Relaxed structures from a DFT study of the bcc W(110) / 7 atomic planes of Ti-terminated rock-salt TiN(111) / bcc W(110) junction

They can include metastable forms and reference structures, such as a clean host or a free molecule. Learned potentials proposed many of the starting structures, and made any amorphous part.

The stack (N27Ti36W100), relaxed in r2SCAN under constraints:
163
Lattice="5.2312 0 0 -2.4564 13.4973 0 0 0 43" pbc="T T F"
W 3.801 0.675 6.5
W 0.939 2.025 6.5
W 3.309 3.374 6.5
W 0.448 4.724 6.5
W 2.818 6.074 6.5
W -0.043 7.424 6.5
W 2.327 8.773 6.5
W -0.534 10.123 6.5
W 1.836 11.473 6.5
W -1.026 12.822 6.5
W 0 0 8.746
W 2.37 1.35 8.746
W -0.491 2.699 8.746
W 1.879 4.049 8.746
W -0.983 5.399 8.746
W 1.387 6.749 8.746
W -1.474 8.098 8.746
W 0.896 9.448 8.746
W -1.965 10.798 8.746
W 0.405 12.148 8.746
W 3.796 0.68 10.992
W 0.933 2.028 10.996
W 3.306 3.377 10.998
W 0.448 4.725 11
W 2.822 6.072 11
W -0.038 7.42 10.997
W 2.331 8.768 10.993
W -0.531 10.119 10.991
W 1.838 11.473 10.99
W -1.026 12.826 10.99
W 5.22 0.002 13.224
W 2.356 1.357 13.233
W 4.728 2.705 13.243
W 1.873 4.048 13.25
W -0.979 5.393 13.248
W 1.399 6.742 13.242
W -1.458 8.095 13.236
W 0.91 9.448 13.225
W -1.959 10.797 13.213
W 0.401 12.146 13.213
W -1.063 12.836 15.445
W 3.718 0.683 15.453
W 0.852 2.024 15.481
W 3.254 3.37 15.498
W 0.445 4.719 15.501
W 2.865 6.066 15.492
W 0.036 7.41 15.475
W 2.41 8.759 15.467
W -0.473 10.119 15.473
W 1.856 11.481 15.469
Ti 1.92 1.134 17.822
Ti 4.513 2.625 17.818
Ti 1.847 4.101 17.818
Ti -0.821 5.577 17.814
Ti 1.761 7.061 17.81
Ti -0.841 8.555 17.819
Ti 1.847 10.066 17.839
Ti -0.66 11.587 17.842
Ti 2.046 13.118 17.832
N 3.619 1.118 19.001
N 1.003 2.613 19.007
N 3.598 4.107 19.006
N 0.955 5.603 18.999
N 3.551 7.101 18.989
N 0.942 8.603 18.98
N -1.625 10.111 18.978
N 1.069 11.622 18.985
N -1.483 13.122 18.991
Ti 0.111 1.12 20.18
Ti 2.739 2.62 20.186
Ti 0.118 4.118 20.19
Ti 2.721 5.616 20.191
Ti 0.096 7.117 20.19
Ti 2.712 8.619 20.189
Ti 0.122 10.123 20.185
Ti 2.792 11.623 20.183
Ti 0.233 13.12 20.178
N 1.844 1.114 21.443
N 4.474 2.612 21.441
N 1.855 4.112 21.435
N -0.774 5.612 21.428
N 1.835 7.112 21.422
N -0.772 8.611 21.418
N 1.874 10.108 21.42
N -0.696 11.61 21.429
N 1.967 13.113 21.439
Ti 3.593 1.104 22.673
Ti 0.982 2.607 22.671
Ti 3.591 4.108 22.671
Ti 0.964 5.606 22.67
Ti 3.57 7.104 22.673
Ti 0.961 8.604 22.68
Ti -1.625 10.102 22.683
Ti 1.044 11.599 22.679
Ti -1.514 13.098 22.677
N 0.127 1.12 23.883
N 2.759 2.623 23.874
N 0.13 4.122 23.865
N 2.718 5.618 23.857
N 0.079 7.113 23.853
N 2.687 8.607 23.858
N 0.093 10.101 23.867
N 2.763 11.599 23.874
N 0.225 13.107 23.882
Ti 1.904 1.167 25.036
Ti 1.912 4.152 25.048
Ti -0.753 5.63 25.043
Ti 1.809 7.105 25.042
Ti -0.84 8.59 25.041
Ti 1.791 10.097 25.032
Ti -0.749 11.626 25.021
Ti 1.976 13.151 25.019
Ti 4.55 2.666 25.05
W 3.972 1.005 27.393
W 1.107 2.357 27.39
W 3.501 3.702 27.374
W 0.686 5.048 27.361
W 3.11 6.396 27.361
W 0.289 7.743 27.374
W 2.666 9.086 27.401
W -0.23 10.428 27.418
W 2.081 11.78 27.4
W -0.827 13.14 27.386
W 0.238 0.318 29.641
W 2.604 1.67 29.628
W -0.255 3.024 29.621
W 2.123 4.374 29.615
W -0.73 5.72 29.611
W 1.648 7.063 29.616
W -1.21 8.409 29.625
W 1.159 9.762 29.634
W -1.709 11.117 29.645
W 0.651 12.467 29.65
W 4.047 0.999 31.87
W 1.184 2.348 31.866
W 3.555 3.695 31.863
W 0.697 5.042 31.862
W 3.071 6.39 31.863
W 0.213 7.739 31.865
W 2.582 9.087 31.869
W -0.283 10.437 31.872
W 2.084 11.789 31.872
W -0.779 13.144 31.872
W 0.25 0.319 34.116
W 2.62 1.669 34.116
W -0.241 3.018 34.116
W 2.129 4.368 34.116
W -0.732 5.718 34.116
W 1.638 7.067 34.116
W -1.224 8.417 34.116
W 1.146 9.767 34.116
W -1.715 11.117 34.116
W 0.655 12.466 34.116
W 4.051 0.994 36.362
W 1.189 2.343 36.362
W 3.559 3.693 36.362
W 0.698 5.043 36.362
W 3.068 6.393 36.362
W 0.207 7.742 36.362
W 2.577 9.092 36.362
W -0.284 10.442 36.362
W 2.086 11.792 36.362
W -0.776 13.141 36.362

One of the parted halves (N27Ti36W50), relaxed in r2SCAN with the first 20 atoms held:
113
Lattice="5.2312 0 0 -2.4564 13.4973 0 0 0 43" pbc="T T F"
W 3.801 0.675 6.5
W 0.939 2.025 6.5
W 3.309 3.374 6.5
W 0.448 4.724 6.5
W 2.818 6.074 6.5
W -0.043 7.424 6.5
W 2.327 8.773 6.5
W -0.534 10.123 6.5
W 1.836 11.473 6.5
W -1.026 12.822 6.5
W 0 0 8.746
W 2.37 1.35 8.746
W -0.491 2.699 8.746
W 1.879 4.049 8.746
W -0.983 5.399 8.746
W 1.387 6.749 8.746
W -1.474 8.098 8.746
W 0.896 9.448 8.746
W -1.965 10.798 8.746
W 0.405 12.148 8.746
W 3.796 0.68 10.992
W 0.933 2.028 10.996
W 3.306 3.377 10.998
W 0.448 4.725 11
W 2.822 6.072 11
W -0.038 7.419 10.997
W 2.331 8.768 10.993
W -0.531 10.119 10.99
W 1.837 11.473 10.989
W -1.026 12.827 10.989
W 5.218 0.003 13.224
W 2.355 1.358 13.234
W 4.728 2.705 13.244
W -0.978 5.393 13.249
W 1.4 6.742 13.243
W -1.458 8.096 13.236
W 0.91 9.448 13.224
W -1.96 10.797 13.211
W 0.4 12.146 13.213
W 1.874 4.048 13.251
W -1.069 12.835 15.44
W 3.713 0.682 15.452
W 0.851 2.023 15.483
W 3.257 3.37 15.5
W 0.45 4.719 15.503
W 2.87 6.065 15.493
W 0.038 7.41 15.475
W 2.408 8.759 15.469
W -0.477 10.12 15.475
W 1.852 11.482 15.466
Ti 1.938 1.148 17.818
Ti 4.528 2.637 17.818
Ti 1.863 4.112 17.82
Ti -0.802 5.589 17.818
Ti 1.786 7.074 17.814
Ti -0.808 8.57 17.822
Ti 1.883 10.082 17.839
Ti -0.628 11.604 17.839
Ti 2.072 13.134 17.827
N 3.635 1.134 19.004
N 1.017 2.628 19.012
N 3.614 4.121 19.012
N 0.977 5.616 19.007
N 3.58 7.114 18.997
N 0.976 8.615 18.987
N -1.59 10.125 18.985
N 1.099 11.637 18.99
N -1.461 13.137 18.994
Ti 0.123 1.134 20.181
Ti 2.748 2.633 20.189
Ti 0.131 4.131 20.195
Ti 2.741 5.628 20.197
Ti 0.124 7.129 20.196
Ti 2.747 8.63 20.192
Ti 0.159 10.135 20.184
Ti 2.822 11.636 20.181
Ti 0.253 13.133 20.178
N 1.849 1.127 21.435
N 4.476 2.623 21.436
N 1.863 4.121 21.435
N -0.75 5.62 21.431
N 1.873 7.121 21.426
N -0.725 8.624 21.421
N 1.919 10.126 21.421
N -0.662 11.628 21.426
N 1.985 13.128 21.431
Ti 3.58 1.123 22.682
Ti 0.978 2.622 22.685
Ti 3.603 4.122 22.685
Ti 0.997 5.623 22.683
Ti 3.624 7.124 22.68
Ti 1.027 8.624 22.678
Ti -1.565 10.123 22.677
Ti 1.078 11.622 22.677
Ti -1.511 13.121 22.679
N 0.089 1.125 23.894
N 2.72 2.624 23.896
N 0.116 4.125 23.895
N 2.743 5.625 23.894
N 0.14 7.126 23.89
N 2.773 8.626 23.888
N 0.179 10.126 23.888
N 2.82 11.625 23.89
N 0.228 13.123 23.892
Ti 1.831 1.125 24.997
Ti 4.462 2.625 24.999
Ti 1.859 4.125 24.999
Ti -0.745 5.623 24.996
Ti 1.884 7.123 24.993
Ti -0.714 8.622 24.989
Ti 1.924 10.122 24.988
Ti -0.669 11.622 24.99
Ti 1.97 13.122 24.993

One of the parted halves (N27Ti36W50, net moment 5.4 μB), relaxed in r2SCAN with the first 20 atoms held:
113
Lattice="5.2312 0 0 -2.4564 13.4973 0 0 0 43" pbc="T T F"
W 3.801 0.675 6.5
W 0.939 2.025 6.5
W 3.309 3.374 6.5
W 0.448 4.724 6.5
W 2.818 6.074 6.5
W -0.043 7.424 6.5
W 2.327 8.773 6.5
W -0.534 10.123 6.5
W 1.836 11.473 6.5
W -1.026 12.822 6.5
W 0 0 8.746
W 2.37 1.35 8.746
W -0.491 2.699 8.746
W 1.879 4.049 8.746
W -0.983 5.399 8.746
W 1.387 6.749 8.746
W -1.474 8.098 8.746
W 0.896 9.448 8.746
W -1.965 10.798 8.746
W 0.405 12.148 8.746
W 3.796 0.68 10.992
W 0.933 2.028 10.996
W 3.306 3.377 10.998
W 0.448 4.725 11
W 2.822 6.072 11
W -0.038 7.419 10.997
W 2.331 8.768 10.993
W -0.531 10.119 10.99
W 1.837 11.473 10.989
W -1.027 12.827 10.989
W 5.218 0.003 13.225
W 2.355 1.358 13.234
W 4.728 2.704 13.244
W -0.978 5.392 13.249
W 1.4 6.742 13.243
W -1.458 8.096 13.236
W 0.909 9.448 13.224
W -1.96 10.797 13.211
W 0.4 12.146 13.213
W 1.874 4.048 13.251
W -1.07 12.836 15.441
W 3.714 0.682 15.453
W 0.851 2.024 15.483
W 3.257 3.37 15.5
W 0.449 4.718 15.502
W 2.869 6.065 15.492
W 0.037 7.409 15.474
W 2.408 8.759 15.468
W -0.478 10.12 15.474
W 1.851 11.482 15.465
Ti 1.938 1.147 17.82
Ti 4.527 2.636 17.82
Ti 1.862 4.112 17.822
Ti -0.802 5.589 17.818
Ti 1.787 7.073 17.814
Ti -0.807 8.569 17.824
Ti 1.886 10.081 17.84
Ti -0.625 11.603 17.84
Ti 2.072 13.133 17.829
N 3.635 1.133 19.003
N 1.016 2.627 19.011
N 3.615 4.121 19.011
N 0.977 5.615 19.005
N 3.58 7.113 18.995
N 0.977 8.615 18.985
N -1.588 10.124 18.983
N 1.1 11.636 18.988
N -1.461 13.137 18.993
Ti 0.123 1.134 20.179
Ti 2.748 2.633 20.186
Ti 0.131 4.131 20.193
Ti 2.741 5.627 20.194
Ti 0.124 7.128 20.192
Ti 2.747 8.63 20.189
Ti 0.159 10.134 20.181
Ti 2.823 11.634 20.178
Ti 0.254 13.132 20.176
N 1.849 1.127 21.439
N 4.476 2.623 21.44
N 1.863 4.121 21.439
N -0.749 5.62 21.435
N 1.874 7.121 21.43
N -0.724 8.624 21.425
N 1.921 10.126 21.425
N -0.661 11.628 21.431
N 1.986 13.128 21.436
Ti 3.581 1.124 22.683
Ti 0.978 2.623 22.685
Ti 3.603 4.123 22.686
Ti 0.998 5.625 22.683
Ti 3.625 7.125 22.68
Ti 1.028 8.625 22.678
Ti -1.563 10.124 22.677
Ti 1.079 11.622 22.677
Ti -1.511 13.122 22.68
N 0.088 1.127 23.892
N 2.719 2.624 23.893
N 0.118 4.126 23.893
N 2.742 5.628 23.89
N 0.14 7.126 23.887
N 2.775 8.627 23.885
N 0.179 10.128 23.885
N 2.82 11.624 23.887
N 0.23 13.124 23.89
Ti 1.829 1.124 25.002
Ti 4.46 2.631 25.004
Ti 1.863 4.127 25.004
Ti -0.747 5.623 25.002
Ti 1.883 7.128 24.999
Ti -0.709 8.624 24.995
Ti 1.922 10.12 24.994
Ti -0.67 11.626 24.996
Ti 1.974 13.124 24.998

One of the parted halves (W50), relaxed in r2SCAN with the first 20 atoms held:
50
Lattice="5.2312 0 0 -2.4564 13.4973 0 0 0 43" pbc="T T F"
W 0.25 0.319 34.116
W 2.62 1.669 34.116
W -0.241 3.018 34.116
W 2.129 4.368 34.116
W -0.732 5.718 34.116
W 1.638 7.067 34.116
W -1.224 8.417 34.116
W 1.146 9.767 34.116
W -1.715 11.117 34.116
W 0.655 12.466 34.116
W 4.051 0.994 36.362
W 1.189 2.343 36.362
W 3.559 3.693 36.362
W 0.698 5.043 36.362
W 3.068 6.393 36.362
W 0.207 7.742 36.362
W 2.577 9.092 36.362
W -0.284 10.442 36.362
W 2.086 11.792 36.362
W -0.776 13.141 36.362
W 4.05 0.994 27.454
W 1.188 2.345 27.454
W 3.558 3.694 27.455
W 0.696 5.044 27.455
W 3.067 6.393 27.455
W 0.206 7.744 27.454
W 2.576 9.093 27.454
W -0.286 10.443 27.454
W 2.085 11.792 27.454
W -0.777 13.143 27.455
W 0.249 0.32 29.62
W 2.619 1.669 29.62
W -0.242 3.019 29.62
W 2.128 4.369 29.62
W -0.733 5.718 29.62
W 1.637 7.068 29.62
W -1.225 8.418 29.62
W 1.145 9.768 29.62
W -1.716 11.117 29.62
W 0.654 12.467 29.62
W 4.05 0.994 31.87
W 1.189 2.344 31.87
W 3.559 3.694 31.87
W 0.698 5.043 31.87
W 3.068 6.393 31.87
W 0.206 7.743 31.87
W 2.576 9.093 31.87
W -0.285 10.442 31.87
W 2.085 11.792 31.87
W -0.776 13.142 31.87
